Relaxed structures: IrY on amorphous HfSiO4

The learned potential PET-MAD made the oxide and the electrode by melting and quenching. DFT then relaxed the atoms toward forces of 0.1 eV/Å.

A periodic stack of oxide and electrode (Hf19Ir26O76Si19Y25), relaxed in r2SCAN:
165
Lattice="10.5 0 0 0 10.5 0 0 0 25.8814" pbc="T T T"
O 1.562 1.187 0.013
O 7.698 7.655 0.346
Si 0.213 2.034 0.367
O 2.754 9.417 0.369
O 5.658 9.537 0.572
Hf 9.733 8.644 0.659
O 4.482 7.022 0.984
O 6.317 5.18 1.06
O 0.16 6.981 1.077
Hf 6.226 1.072 1.153
Si 6.853 8.72 1.267
O 7.978 9.943 1.449
O 4.081 1.136 1.502
O 3.684 4.459 1.556
Si 4.807 5.632 1.662
Hf 2.173 0.017 1.838
O 9.151 4.99 1.95
O 0.109 1.945 1.963
O 0.178 9.828 1.989
O 7.929 1.924 2.168
O 5.76 2.815 2.265
Hf 7.517 3.938 2.276
Si 10.034 6.263 2.371
Hf 3.864 2.778 2.586
O 6.6 8.197 2.788
O 9.081 7.526 2.899
Hf 9.313 0.713 2.988
O 2.876 9.197 3.145
O 4.986 5.779 3.301
O 2.344 1.423 3.492
O 0.598 5.973 3.539
Si 7.881 8.156 3.815
O 7.409 4.544 4.105
O 8.297 9.626 4.321
O 4.323 2.428 4.593
O 9.467 1.485 4.707
Si 3.123 8.837 4.677
Si 4.506 6.216 4.772
Si 3.115 1.363 4.923
O 4.405 7.825 4.913
O 7.577 7.1 5.015
O 3.15 5.458 5.247
Si 7.236 5.543 5.34
Hf 1.262 6.173 5.333
O 1.872 8.07 5.35
O 3.47 10.309 5.407
O 5.642 5.541 5.8
O 0.358 4.32 5.895
O 2.468 2.012 6.238
Y 8.361 0.564 6.337
O 8.163 5.022 6.549
O 10.285 6.554 6.821
Y 4.376 3.541 6.882
Si 9.755 5.001 6.891
Hf 0.796 2.462 7.422
Y 3.652 0.364 7.917
Ir 5.912 1.777 8.16
O 9.959 4.098 8.213
Y 9.314 8.225 8.264
Ir 10.211 0.497 8.551
Ir 7.367 10.272 9.024
Y 8.394 2.734 9.361
Ir 2.133 2.204 9.472
Ir 4.217 3.427 9.742
Y 5.043 6.362 9.69
Ir 4.995 9.181 9.788
Y 1.883 8.835 10.009
Y 0.762 4.801 10.133
Ir 7.315 7.956 10.37
Ir 10.049 7.415 10.683
Y 5.605 1.176 10.939
Ir 8.229 5.599 10.922
Ir 0.076 2.131 11.073
Ir 6.413 3.914 11.164
Y 9.135 10.085 11.26
Ir 3.988 4.989 11.798
Ir 2.142 6.628 11.836
Y 2.364 0.955 12.323
Y 4.227 8.702 12.375
Ir 1.177 9.101 12.735
Y 8.636 3.31 12.829
Y 6.669 6.422 13.085
Y 1.641 3.876 13.258
Ir 10.132 0.862 13.444
Y 10.212 6.751 13.448
Y 5.289 3.324 13.956
Ir 4.379 0.487 14.314
Y 7.279 0.153 14.559
Y 3.439 6.394 14.581
Ir 5.23 8.512 14.929
Ir 9.725 9.262 14.869
Ir 8.525 4.964 15.052
Ir 2.789 2.254 15.318
Y 1.987 9.77 15.333
Ir 7.557 7.599 15.465
Ir 1.017 4.764 15.628
Ir 7.429 2.681 15.744
Y 10.244 2.14 15.766
Ir 5.886 5.424 15.79
Ir 9.947 6.891 16.284
Ir 3.589 4.431 16.603
Y 5.092 2.05 17.187
Y 8.982 9.248 17.465
Y 8.032 5.07 17.636
Y 1.766 6.419 17.606
O 6.248 6.182 18.744
O 7.114 8.956 18.801
O 4.593 0.574 19.01
Hf 4.549 5.034 19.044
O 5.814 3.393 19.191
O 2.542 5.679 19.548
Si 6.673 7.522 19.524
O 8.528 3.554 19.557
O 9.97 9.172 19.727
O 2.105 10.4 20.032
Si 3.433 0.795 20.119
O 7.178 1.298 20.09
Si 7.079 2.909 20.061
O 8.15 7.067 20.189
O 0.265 6.743 20.29
Hf 6.126 10.077 20.251
O 5.486 8.104 20.419
Si 9.557 7.788 20.48
O 3.081 2.311 20.559
Si 1.464 5.722 20.735
O 0.759 4.254 20.904
O 0.158 1.636 21.062
O 4.684 5.287 21.104
Hf 0.584 10.131 21.263
O 4.356 0.096 21.392
Hf 9.455 3.094 21.417
O 7.288 3.41 21.637
O 7.226 9.504 21.856
O 9.603 8.423 22.033
Hf 1.956 2.883 22.132
O 2.147 6.272 22.081
O 1.669 9.021 22.526
Hf 4.201 5.586 22.946
Si 8.158 8.72 22.889
Si 4.219 0.622 22.953
O 2.666 1.182 23.04
O 5.338 1.728 23.1
O 8.51 1.819 23.089
O 3.13 3.937 23.142
O 0.025 3.53 23.151
O 0.166 0.392 23.272
O 7.925 7.254 23.478
Hf 6.787 2.917 23.669
Hf 1.368 7.325 23.731
O 5.821 4.652 23.915
Si 9.26 0.693 23.989
O 4.109 9.931 24.018
O 5.42 7.127 24.089
O 8.419 9.79 24.112
O 0.027 5.909 24.333
Hf 1.912 10.102 24.391
O 8.348 4.431 24.488
Si 10.019 4.413 24.463
O 3.007 6.525 24.48
Hf 6.98 6.155 24.813
O 0.319 8.804 24.943
Hf 4.014 8.154 25.246
O 9.501 1.174 25.518
O 6.64 2.018 25.47
O 0.128 3.558 25.713

A periodic stack of oxide and electrode (Hf19Ir26O76Si19Y25), relaxed in r2SCAN:
165
Lattice="10.5 0 0 0 10.5 0 0 0 25.5631" pbc="T T T"
O 1.475 7.787 0.279
O 9.336 1.522 0.407
O 0.722 3.643 0.402
O 4.711 0.432 0.576
O 2.799 5.171 0.683
O 5.594 5.378 0.677
O 3.179 2.518 0.897
Hf 8.936 7.688 0.866
O 7.145 8.246 1.113
Si 2.13 3.792 1.158
Hf 5.419 9.071 1.206
Hf 0.879 9.703 1.15
O 9.552 5.846 1.476
Si 9.528 1.77 2.03
Hf 4.56 1.652 2.24
O 5.738 3.173 2.211
Si 5.768 4.819 2.194
O 9.861 8.751 2.345
O 0.421 0.909 2.357
O 8.343 0.875 2.645
O 9.398 3.246 2.642
O 4.436 8.092 2.605
O 1.835 3.756 2.73
O 5.891 0.076 2.827
O 2.12 9.378 2.762
O 7.138 5.321 2.889
O 4.524 5.197 3.24
Hf 9.02 5.128 3.462
O 3.223 1.435 3.629
Si 3.251 8.505 3.563
Si 7.301 0.213 3.66
Si 9.437 8.649 3.968
O 7.917 9.277 4.099
O 9.357 7.056 4.207
Hf 1.553 0.488 4.271
Si 1.442 3.699 4.282
O 2.568 7.327 4.436
O 0.377 4.876 4.551
O 0.001 9.622 4.733
O 3.742 9.604 4.661
O 0.776 2.266 4.763
Si 4.258 4.723 4.761
O 7.115 1.183 4.946
O 2.844 4 5.052
O 5.466 3.802 5.293
O 8.486 4.603 5.462
O 4.287 5.995 5.838
Si 2.953 6.966 5.985
Hf 5.655 1.948 6.145
Y 9.048 2.456 6.22
O 2.09 0.047 6.323
Si 3.546 9.803 6.28
Hf 10.16 5.545 6.546
O 1.681 6.372 6.745
O 4.805 0.154 6.811
O 3.455 8.274 6.84
Y 6.751 5.204 6.853
Y 0.323 9.858 7.948
Ir 0.228 3.569 8.072
Ir 8.722 7.156 8.106
Ir 6.803 2.634 8.159
Y 6.922 10.124 8.201
Ir 9.102 1.363 8.844
Y 1.892 6.209 9.076
Y 3.55 2.621 9.198
Y 8.929 4.693 9.726
Ir 5.92 4.328 9.855
Y 6.644 7.107 10.067
Ir 10.072 7.425 10.147
Ir 0.922 1.201 10.299
Ir 1.454 9.087 10.341
Ir 1.284 3.824 10.435
Ir 3.51 0.296 10.836
Ir 5.886 9.746 10.778
Ir 3.83 5.235 10.953
Y 8.977 9.891 10.986
Y 6.455 1.842 11.129
Y 3.781 7.865 11.747
Ir 8.599 6.729 12.155
Y 9.763 2.511 12.426
Y 2.849 2.857 12.468
Y 0.817 5.761 12.451
Y 6.342 4.993 12.896
Ir 6.98 8.625 12.864
Y 1.546 10.118 12.956
Y 4.76 0.356 13.592
Ir 8.319 0.42 13.634
Ir 3.53 5.403 13.713
Ir 6.675 2.252 14.165
Ir 0.741 3.293 14.429
Ir 2.198 7.612 14.367
Y 9.785 8.099 14.403
Ir 4.753 8.325 14.464
Ir 0.064 0.644 14.852
Ir 4.354 3.264 14.883
Ir 9.393 5.278 14.891
Ir 7.261 7.037 14.995
Ir 2.539 1.517 15.102
Y 6.942 9.625 15.71
Ir 6.886 4.343 15.827
Y 1.512 5.395 15.863
Y 9.049 2.631 15.995
Y 4.843 6.19 16.098
Y 2.323 9.483 16.314
Y 5.381 2.563 17.153
Y 8.408 6.126 17.3
O 1.004 9.242 18.338
O 0.397 1.517 18.584
Si 0.474 0.02 19.215
O 5.028 3.272 19.423
O 10.393 4.075 19.354
O 10.116 6.724 19.369
Si 0.693 2.706 19.705
O 2.314 2.933 19.668
O 7.989 5.197 19.655
O 9.568 9.929 19.864
Si 9.563 5.339 20.023
Hf 0.946 8.1 20.213
Si 3.791 2.653 20.29
O 4.02 1.059 20.419
Hf 6.225 4.63 20.52
O 1.489 10.309 20.498
O 2.943 8.366 20.604
O 4.981 6.082 20.657
O 0.048 1.983 21.017
O 1.701 6.328 21.264
O 9.781 5.379 21.628
Hf 3.37 10.168 21.595
O 3.994 3.417 21.717
Hf 8.851 9.912 21.723
Hf 3.694 6.961 21.841
O 7.191 0.532 21.904
O 1.362 3.85 22.015
O 7.656 8.352 21.97
O 10.489 8.53 22.054
Si 0.809 5.312 22.187
O 4.917 8.636 22.17
O 6.659 4.372 22.334
Hf 0.796 2.089 22.835
O 2.237 0.601 22.918
Si 6.358 8.265 22.952
O 4.807 0.725 23.223
Si 6.427 0.539 23.331
O 9.63 0.621 23.331
Si 3.703 3.802 23.275
O 3.614 5.439 23.384
O 2.45 7.816 23.41
O 6.13 6.823 23.609
O 0.775 5.757 23.76
O 2.495 2.903 23.911
O 9.76 2.995 23.882
Hf 0.418 7.919 23.971
O 6.595 9.525 24.006
O 4.924 3.37 24.236
O 7.293 1.553 24.289
Hf 6.298 4.902 24.339
Si 8.909 1.683 24.424
O 9.287 6.82 24.624
Hf 3.422 1.228 24.751
O 7.956 4.326 25.11
Hf 3.072 6.78 25.14
Hf 9.822 4.85 25.226
O 9.953 9.159 25.314
O 1.928 0.214 25.444
O 4.388 8.126 25.437

A periodic stack of oxide and electrode (Hf19Ir26O76Si19Y25), relaxed in r2SCAN:
165
Lattice="10.5 0 0 0 10.5 0 0 0 25.759" pbc="T T T"
O 3.552 5.944 0.269
Hf 7.932 2.32 0.368
Hf 0.688 2.809 0.451
Hf 10.116 7.059 0.606
O 7.981 0.224 0.777
O 1.175 8.328 0.85
Si 2.123 9.612 0.839
O 8.602 8.014 1.299
O 5.572 7.727 1.36
Si 5.129 9.289 1.36
O 9.648 2.355 1.637
O 3.544 9.343 1.61
O 1.351 0.342 1.674
O 2.144 3.14 1.778
Hf 4.485 6.241 1.925
O 0.052 5.664 1.996
O 7.423 3.298 2.201
O 4.724 4.095 2.23
O 6.041 9.962 2.51
Si 3.486 2.949 2.61
O 4.338 1.605 2.708
Hf 8.076 9.29 2.689
Si 6.208 3.966 3.034
O 9.947 9.654 3.12
Si 0.708 0.132 3.215
O 6.349 5.601 3.253
O 3.225 6.775 3.284
Si 10.404 5.67 3.592
O 7.719 0.771 3.825
Hf 8.928 2.326 3.752
O 0.202 1.495 3.921
O 8.85 5.599 3.999
O 7.523 7.898 4.012
Hf 5.616 0.895 4.106
O 3.123 3.377 4.127
O 1.874 9.989 4.126
O 0.729 6.931 4.219
O 0.55 4.302 4.295
O 6.128 3.082 4.351
Si 7.437 6.343 4.394
Si 2.297 6.903 4.597
O 4.469 9.868 4.614
Si 1.977 3.979 5.061
Si 3.01 9.7 5.228
O 2.543 5.505 5.452
O 8.622 3.026 5.579
O 2.8 8.075 5.602
O 6.965 5.902 5.847
O 5.342 1.466 6.075
O 1.847 3.051 6.355
O 2.888 0.069 6.592
Hf 6.764 2.998 6.671
Hf 3.671 2.005 7.218
O 4.818 3.799 7.206
Y 10.136 3.815 7.314
Y 3.721 5.861 7.476
Y 7.618 6.274 7.997
Ir 10.483 6.612 8.16
Y 3.553 9.32 8.515
Ir 6.743 1.31 8.889
Ir 7.976 3.543 8.936
Ir 2.077 4.829 9.26
Y 10.215 9.192 9.335
Ir 4.355 1.139 9.575
Y 5.152 3.903 9.587
Ir 5.239 6.915 9.591
Ir 2.027 7.403 9.621
Y 10.055 5.404 10.444
Y 6.7 9.15 10.372
Y 1.956 2.382 10.66
Ir 7.22 5.368 10.86
Ir 1.788 10.153 10.872
Ir 3.779 8.345 11.386
Y 7.457 1.654 11.501
Y 3.162 5.618 11.823
Ir 9.616 10.096 11.88
Ir 4.482 3.009 12.082
Ir 5.924 7.204 12.227
Y 4.107 0.304 12.631
Y 8.646 7.319 12.818
Y 1.342 8.425 12.939
Ir 1.063 0.929 13.169
Ir 0.655 5.602 13.243
Ir 6.753 9.651 13.197
Y 9.901 3.227 13.357
Y 6.386 4.513 13.492
Ir 4.341 8.122 14.07
Ir 7.022 1.711 14.333
Y 3.012 3.279 14.373
Ir 2.646 6.384 14.741
Y 9.279 10.26 14.684
Ir 6.798 7.451 14.957
Ir 2.691 0.191 15.184
Ir 10.049 7.368 15.2
Ir 0.728 1.998 15.595
Y 5.508 10.102 15.7
Ir 8.786 2.781 15.786
Ir 8.012 5.214 16.01
Ir 5.453 2.996 16.068
Y 0.535 4.96 16.312
Y 4.951 5.795 16.361
Y 1.792 8.375 16.484
Y 3.151 1.815 17.345
Y 8.359 7.465 17.339
O 1.518 6.348 17.923
Y 7.347 3.61 18.104
O 0.728 8.634 18.952
Si 0.844 6.99 19.203
O 9.793 6.527 19.409
O 8.84 9.737 19.512
O 6.13 9.965 19.503
O 3.363 0.479 19.648
Si 10.401 9.577 20.039
O 0.725 0.476 20.053
O 6.92 4.915 20.125
O 2.115 2.776 20.21
O 9.366 3.787 20.184
O 4.144 8.409 20.205
Si 7.453 9.26 20.243
Si 4.598 9.946 20.165
Si 2.106 1.191 20.518
O 7.455 7.661 20.484
O 1.733 6.711 20.558
O 3.849 5.173 20.883
Hf 8.646 5.672 20.85
Hf 1.939 4.594 21.209
O 8.137 1.623 21.363
O 5.658 2.555 21.357
Si 9.06 2.906 21.514
O 10.348 8.819 21.458
Hf 5.578 4.463 21.569
O 4.782 0.037 21.661
Hf 3.897 7.251 21.821
O 7.287 9.705 21.823
O 0.165 5.437 22.054
O 2.177 0.969 22.201
O 10.456 2.406 22.204
Hf 6.475 1.088 22.349
O 5.721 6.392 22.312
O 8.327 4.073 22.465
O 2.47 8.64 22.531
Hf 0.781 7.409 22.552
O 8.549 6.609 22.712
Hf 7.021 7.884 22.816
O 2.157 3.481 22.894
O 2.554 6.07 22.923
Si 1.274 2.111 23.07
O 4.932 8.503 23.22
Hf 3.647 10.041 23.466
O 4.833 4.106 23.58
O 4.794 1.372 23.775
Hf 9.631 5.021 24.017
O 7.383 0.958 24.247
O 0.177 7.052 24.362
O 7.604 8.812 24.466
O 1.006 1.687 24.575
Si 4.84 2.79 24.603
Hf 2.899 4.84 24.557
O 9.235 3.283 25.02
O 0.954 4.553 25.111
O 2.602 10.037 25.107
Si 7.173 10.15 25.226
O 3.426 3.054 25.332
O 6.101 2.9 25.59
O 5.585 9.962 25.685

A periodic stack of oxide and electrode (Hf19Ir26O76Si19Y25), relaxed in r2SCAN:
165
Lattice="10.5 0 0 0 10.5 0 0 0 25.7125" pbc="T T T"
O 5.776 5.996 0.027
O 9.204 2.491 0.129
Hf 3.81 5.857 0.052
Si 0.261 2.283 0.461
O 6.588 2.923 0.515
O 3.968 3.976 0.479
O 9.873 7.147 0.643
O 3.637 0.062 0.726
O 0.609 0.696 0.674
O 1.695 5.279 0.709
Hf 4.781 2.104 0.814
Si 8.06 3.199 1.052
O 8.413 4.759 1.189
O 7.15 7.825 1.444
Hf 1.12 7.01 1.454
O 9.664 9.414 1.821
O 0.558 3.021 1.913
O 1.792 9.173 1.991
Si 0.479 10.274 2.005
O 3.181 2.233 2.069
Hf 2.483 3.985 2.127
O 3.475 6.27 2.099
Hf 8.638 6.402 2.224
Si 3.372 9.812 2.154
O 4.624 8.833 2.328
O 5.706 1.45 2.48
O 8.25 2.407 2.545
O 0.052 6.363 3.093
O 0.455 0.648 3.338
Si 6.967 1.769 3.403
O 3.198 0.053 3.565
Hf 6.123 8.6 3.584
O 7.853 5.33 3.713
Si 3.922 6.136 3.698
O 3.963 4.486 3.84
O 8.15 7.947 3.756
O 7.343 0.187 3.921
Hf 0.015 2.602 3.997
O 1.482 4.158 3.965
O 5.312 6.872 4.034
O 2.612 6.66 4.509
O 6.941 2.623 4.747
O 0.128 8.598 4.93
Si 3.9 0.14 5.034
O 9.73 4.193 5.138
Hf 0.91 5.806 5.117
Si 9.101 8.113 5.065
O 5.142 9.565 5.096
Si 8.365 5.115 5.192
O 9.407 1.12 5.254
O 4.276 1.666 5.34
O 1.442 2.02 5.299
Si 8.005 0.321 5.443
Hf 3.142 3.365 5.443
Hf 0.846 10.468 5.464
O 9.229 6.566 5.694
O 8.264 9.237 5.913
O 2.723 10.169 6.074
O 7.296 4.862 6.341
O 1.86 4.655 6.515
O 7.044 0.793 6.64
Hf 6.421 2.923 6.783
O 4.49 3.83 6.846
Y 5.477 9.185 7.648
Y 3.326 5.276 8.392
Y 7.801 6.049 8.39
Y 2.235 0.025 8.468
Y 8.617 0.514 8.504
Y 0.157 3.344 8.569
Ir 7.76 3.207 8.949
Ir 3.18 8.044 8.961
Ir 5.542 7.065 9.614
Ir 6.972 9.277 9.956
Y 5.378 2.183 10.164
Ir 0.391 0.98 10.251
Y 0.642 7.728 10.253
Ir 9.518 5.128 10.412
Ir 1.595 4.661 10.585
Ir 6.595 4.854 10.648
Ir 2.563 2.239 10.685
Y 4.209 9.469 11.184
Ir 9.051 10.076 11.331
Y 8.721 2.347 11.697
Y 3.814 6.085 11.668
Y 7.533 7.364 11.892
Ir 6.565 0.337 11.985
Ir 4.35 1.48 12.824
Ir 8.222 4.841 12.784
Y 1.481 0.733 12.885
Ir 2.735 3.663 12.891
Ir 10.348 8.673 12.852
Ir 2.426 8.204 13.03
Y 0.292 5.794 13.088
Y 5.677 3.873 13.517
Ir 9.414 0.693 14.131
Ir 5.672 7.081 14.076
Ir 6.881 1.267 14.312
Y 4.389 9.655 14.769
Ir 7.912 6.11 14.972
Y 3.14 6.274 14.98
Y 8.172 8.962 15.021
Ir 3.323 2.283 15.086
Y 9.025 3.401 15.147
Ir 1.282 4.035 15.178
Ir 0.729 8.873 15.16
Y 0.922 1.032 16.247
Y 10.408 6.658 16.619
Y 5.738 1.872 16.72
Ir 2.549 8.852 16.79
Y 6.084 5.727 17.011
Ir 3.456 0.586 17.458
Y 2.567 3.994 17.519
Ir 3.493 6.637 17.613
O 6.433 3.659 18.034
O 10.477 8.029 18.904
O 7.082 1.414 19.215
Y 3.883 8.72 19.376
Si 6.534 2.986 19.501
O 8.377 9.695 19.496
Hf 3.5 1.68 19.71
O 2.139 3.173 19.701
Si 9.837 9.222 19.879
Si 7.273 0.158 20.224
O 5.121 2.696 20.238
Si 0.767 7.284 20.198
O 0.571 5.735 20.343
O 5.983 9.592 20.394
O 0.283 10.42 20.356
O 7.512 3.806 20.487
O 2.042 8.143 20.677
O 3.223 0.044 20.897
O 3.299 5.549 21.218
O 10.038 8.127 21.186
Hf 1.715 4.298 21.251
O 4.846 7.646 21.616
O 7.597 0.569 21.741
Si 6.054 8.737 21.833
Hf 1.634 10.001 21.792
O 7.492 8.114 22.065
Si 4.368 6.159 22.191
O 0.337 3.245 22.349
Hf 7.375 4.378 22.355
O 5.674 5.346 22.589
O 2.741 3.398 22.844
O 8.787 5.562 22.913
Hf 9.192 7.447 23.005
O 5.543 9.775 23.003
O 1.58 0.97 23.109
O 0.842 6.874 23.205
Si 1.436 2.582 23.351
O 2.647 8.947 23.385
O 7.253 2.828 23.469
Hf 6.86 0.956 23.611
O 3.523 6.457 23.651
Si 2.147 7.446 23.868
O 9.981 8.989 24.101
O 5.023 1.153 24.629
Hf 4.143 9.844 24.56
O 7.727 7.648 24.709
O 1.184 2.791 24.966
O 7.753 0.061 25.078
O 5.205 8.427 25.331
O 2.359 7.571 25.492
Si 6.45 7.442 25.7
Hf 8.906 9.086 25.675

A periodic stack of oxide and electrode (Hf19Ir26O76Si19Y25), relaxed in r2SCAN:
165
Lattice="10.5 0 0 0 10.5 0 0 0 26.5821" pbc="T T T"
O 4.127 0.681 0.057
Hf 7.83 6.328 0.212
O 1.526 9.599 0.385
O 4.013 8.286 0.557
O 9.344 2.664 0.678
O 8.685 10.169 1.134
Si 5.391 3.857 1.23
O 3.847 4.48 1.299
O 6.461 5.089 1.318
Hf 0.377 6.637 1.456
O 2.478 6.444 1.722
O 9.156 5.602 1.806
O 7.399 7.472 2.042
Si 1.4 9.612 1.986
Hf 9.467 1.421 2.092
O 1.133 4.327 2.087
Si 4.249 8.694 2.143
Si 2.615 4.921 2.319
O 0.329 8.453 2.424
O 5.517 9.651 2.398
O 5.632 2.873 2.467
O 0.737 0.454 2.639
Hf 7.454 9.399 2.615
O 2.862 9.383 2.674
O 4.543 7.306 2.919
O 7.646 1.178 3.057
Hf 7.283 5.804 3.323
O 7.841 3.771 3.511
Hf 10.061 4.503 3.532
O 0.582 6.338 3.549
Si 6.759 2.494 3.595
O 10.184 2.449 3.66
O 3.09 4.751 3.866
O 8.492 8.845 4.161
O 8.849 5.998 4.55
O 5.939 5.669 4.677
Hf 10.109 7.765 4.656
Hf 4.301 6.693 4.757
Hf 0.819 1.05 4.911
O 5.973 2.247 4.949
O 0.756 4.284 5.229
Si 2.299 4.732 5.411
O 0.546 9.576 5.419
O 4.702 8.374 5.548
O 2.468 1.417 5.793
O 2.628 6.258 5.807
O 10.277 1.665 6.379
Hf 4.521 2.145 6.402
O 3.224 3.842 6.372
O 0.069 7.515 6.63
O 4.676 0.151 6.792
Y 9.459 3.656 6.779
O 2.518 8.944 6.937
Si 4.123 9.125 6.866
Si 0.858 8.989 7.103
Y 1.391 1.572 8.134
O 4.895 8.54 8.161
Ir 5.948 3.12 8.306
Y 3.08 4.452 8.713
Y 5.747 0.186 8.88
Ir 7.848 4.682 8.893
Y 9.937 7.017 8.923
Ir 0.212 3.956 9.05
Y 6.312 7.201 9.182
Ir 0.228 9.708 9.248
Ir 3.833 1.984 9.646
Ir 8.259 9.446 9.928
Y 8.811 1.931 10.045
Y 5.912 3.963 10.844
Ir 1.107 5.651 10.831
Ir 1.567 0.625 11.026
Ir 9.108 4.758 11.055
Y 2.374 8.29 11.149
Ir 6.269 9.094 11.412
Ir 4.192 0.04 11.455
Ir 3.355 5.107 11.62
Ir 5.139 6.752 11.678
Ir 3.534 2.609 12.185
Y 0.799 3.131 12.176
Y 9.685 9.447 12.412
Y 7.691 6.579 12.702
Ir 10.386 6.633 12.821
Ir 7.864 3.453 12.878
Y 6.203 1.185 13.047
Y 2.357 0.532 13.846
Y 4.75 8.393 13.902
Y 5.252 4.447 13.966
Ir 1.606 8.306 14.143
Y 2.125 5.569 14.353
Ir 9.252 4.681 14.711
Y 9.229 1.55 14.777
Ir 7.513 9.817 14.784
Ir 0.988 3.119 15.121
Ir 3.646 2.545 15.34
Y 9.429 7.415 15.496
Ir 7.01 2.984 15.635
Ir 4.547 6.451 15.842
Ir 0.366 9.893 15.878
Ir 7.107 5.714 16.081
Y 5.496 0.67 16.375
Ir 6.404 8.258 16.481
Y 2.66 8.298 16.684
Y 1.536 1.511 17.189
Y 4.891 4.193 17.327
Y 8.952 3.973 17.398
Y 8.736 10.002 17.692
Hf 6.885 6.778 18.56
O 5.189 5.648 18.991
O 8.588 8.054 19.006
O 8.229 5.179 19.3
O 9.432 10.22 20.026
O 9.272 3.043 20.44
Si 9.29 8.626 20.356
O 1.696 2.262 20.484
Hf 10.387 1.466 20.589
O 3.811 3.939 20.681
Si 8.922 4.622 20.654
Hf 4.225 5.885 20.729
O 2.331 6.469 20.656
O 6.021 7.265 20.707
O 0.244 8.002 20.695
O 10.342 5.386 20.861
Si 3.004 2.698 21.336
Si 0.838 6.599 21.269
O 3.946 1.388 21.484
O 8.327 8.295 21.604
Si 6.714 8.22 21.818
O 6.096 9.712 21.784
O 6.628 2.415 21.985
O 7.937 4.737 21.958
O 0.113 0.697 22.476
Hf 5.502 0.931 22.521
O 4.475 6.122 22.681
O 2.582 3.168 22.846
Si 7.206 3.616 22.9
O 0.819 6.603 22.907
O 6.621 7.706 23.376
O 5.99 4.313 23.752
O 8.251 2.942 23.922
Si 0.424 0.178 23.954
Si 4.86 5.423 24.049
O 1.993 0.113 24.319
O 5.054 1.553 24.316
O 10.361 9.096 24.3
Si 2.356 3.596 24.363
O 7.446 10.042 24.516
O 0.785 3.764 24.645
O 3.301 4.954 24.64
Si 6.413 8.752 24.602
Hf 0.639 7.224 24.718
O 4.9 9.245 24.66
O 2.518 7.795 25.002
O 9.965 0.88 25.129
Hf 9.528 3.227 25.343
O 5.179 6.217 25.447
O 2.966 2.626 25.49
O 8.726 5.048 25.648
Hf 3.19 9.731 25.65
Si 4.436 1.965 25.73
Hf 8.922 9.573 25.762
O 7.21 8.095 25.909
O 1.25 6.016 26.227
Hf 3.318 6.483 26.338
O 5.443 3.052 26.428
O 9.669 7.6 26.413
